Relaxed crystal structures

LiBi3 (P4/mmm), relaxed in r2SCAN+rVV10:
{"group": "P4/mmm", "cell": {"a": 3.307, "c": 10.456}, "sites": [["Li", "1d", 0.5, 0.5, 0.5], ["Bi", "1a", 0, 0, 0], ["Bi", "2g", 0, 0, 0.3065]]}

YGeBi (Cmcm), relaxed in r2SCAN+rVV10:
{"group": "Cmcm", "cell": {"a": 4.439, "b": 16.516, "c": 4.141}, "sites": [["Y", "4c", 0, 0.0947, 0.25], ["Ge", "4c", 0, 0.4507, 0.25], ["Bi", "4c", 0, 0.7465, 0.25]]}

ThGaBi (Cmcm), relaxed in r2SCAN+rVV10:
{"group": "Cmcm", "cell": {"a": 4.486, "b": 17.032, "c": 4.281}, "sites": [["Th", "4c", 0, 0.0956, 0.25], ["Ga", "4c", 0, 0.4559, 0.25], ["Bi", "4c", 0, 0.7489, 0.25]]}

ThGaBi (Cmcm), relaxed in r2SCAN+rVV10:
{"group": "Cmcm", "cell": {"a": 4.451, "b": 16.16, "c": 4.513}, "sites": [["Th", "4c", 0, 0.1106, 0.25], ["Bi", "4c", 0, 0.4201, 0.25], ["Ga", "4c", 0, 0.752, 0.25]]}

AcGeBi (Cmcm), relaxed in r2SCAN+rVV10:
{"group": "Cmcm", "cell": {"a": 4.641, "b": 18.568, "c": 4.271}, "sites": [["Ac", "4c", 0, 0.0989, 0.25], ["Ge", "4c", 0, 0.4583, 0.25], ["Bi", "4c", 0, 0.7471, 0.25]]}

LaSiBi (Cmcm), relaxed in r2SCAN+rVV10:
{"group": "Cmcm", "cell": {"a": 4.545, "b": 17.817, "c": 4.128}, "sites": [["La", "4c", 0, 0.0968, 0.25], ["Si", "4c", 0, 0.4617, 0.25], ["Bi", "4c", 0, 0.7459, 0.25]]}

YbBiSb (Cmcm), relaxed in PBE:
{"group": "Cmcm", "cell": {"a": 4.573, "b": 16.713, "c": 4.536}, "sites": [["Yb", "4c", 0, 0.0948, 0.25], ["Sb", "4c", 0, 0.4355, 0.25], ["Bi", "4c", 0, 0.7442, 0.25]]}

LaSnBi (Cmcm), relaxed in PBE:
{"group": "Cmcm", "cell": {"a": 4.705, "b": 17.841, "c": 4.52}, "sites": [["La", "4c", 0, 0.1024, 0.25], ["Sn", "4c", 0, 0.4458, 0.25], ["Bi", "4c", 0, 0.7488, 0.25]]}

TlBi (P4/mmm), relaxed in r2SCAN+rVV10:
{"group": "P4/mmm", "cell": {"a": 3.372, "c": 5.44}, "sites": [["Tl", "1d", 0.5, 0.5, 0.5], ["Bi", "1a", 0, 0, 0]]}

LaGeBi (Cmcm), relaxed in PBE:
{"group": "Cmcm", "cell": {"a": 4.599, "b": 17.727, "c": 4.253}, "sites": [["La", "4c", 0, 0.0965, 0.25], ["Ge", "4c", 0, 0.4545, 0.25], ["Bi", "4c", 0, 0.747, 0.25]]}
